Relaxed point defects in MnCu3S4 (P-43m)

Each is one defect in a periodic cell, named by the atoms that it adds and removes. Nearby atoms may have rearranged, and its site needn't be the most stable one. Unless it was free, the lattice is the bulk crystal's, which may come from another functional.

One Cu vacancy (Cu23Mn8S32), relaxed in r2SCAN:
63
Lattice="0 -10.8074 0 5.4037 5.4037 -10.7939 21.6148 0 -21.5879" pbc="T T T"
S 25.772 -1.264 -31.135
S 22.872 -1.257 -28.236
S 22.879 4.157 -28.234
Mn 21.615 -5.404 -26.977
Mn 21.615 0 -26.977
Cu 21.624 2.702 -26.986
S 22.868 -4.137 -25.726
S 20.359 -1.256 -25.72
S 22.87 1.256 -25.72
S 20.362 4.137 -25.726
Cu 21.615 -5.404 -24.288
Cu 21.615 0 -24.263
S 20.349 -4.151 -22.85
S 20.363 1.251 -22.811
Cu 18.913 -5.413 -21.589
Mn 21.615 -5.404 -21.598
Cu 21.573 -2.695 -21.582
Cu 18.92 -0.042 -21.582
Cu 16.22 2.702 -21.589
S 17.468 -4.146 -20.34
S 20.359 -1.256 -20.336
S 17.475 1.247 -20.341
Cu 16.211 -5.404 -18.891
Cu 16.211 0 -18.891
S 14.954 -4.146 -17.442
S 14.947 1.247 -17.44
Cu 16.202 -8.106 -16.192
Mn 10.807 -5.404 -16.183
Cu 13.509 -5.413 -16.192
Cu 10.85 -2.695 -16.199
Cu 13.502 -0.042 -16.199
S 12.058 1.251 -14.972
S 12.074 -4.151 -14.932
Cu 10.807 -5.404 -13.494
Cu 10.807 0 -13.519
S 12.06 -6.67 -12.056
S 9.554 -4.138 -12.056
S 6.67 -1.253 -12.056
S 12.063 -1.255 -12.062
S 9.552 1.255 -12.062
S 6.655 4.152 -12.017
Cu 10.798 -8.105 -10.796
Cu 8.099 -5.362 -10.788
Mn 10.807 -5.404 -10.805
Cu 5.445 -2.709 -10.788
Cu 8.105 0.009 -10.796
Mn 10.807 0 -10.805
Mn 5.404 -5.404 -10.726
S 9.543 -6.65 -9.547
S 6.66 -4.147 -9.542
S 9.55 -1.257 -9.546
S 6.65 1.264 -9.547
Cu 5.404 0 -8.097
S 6.66 -6.66 -6.652
S 4.147 -4.147 -6.652
S 6.65 -1.264 -6.647
S 4.157 1.264 -6.647
Mn 5.404 -5.404 -5.47
Cu 2.709 -5.361 -5.405
Cu 5.361 -2.709 -5.405
Cu 2.702 0.009 -5.399
S 4.153 -6.655 -4.178
S 4.137 -1.253 -4.138
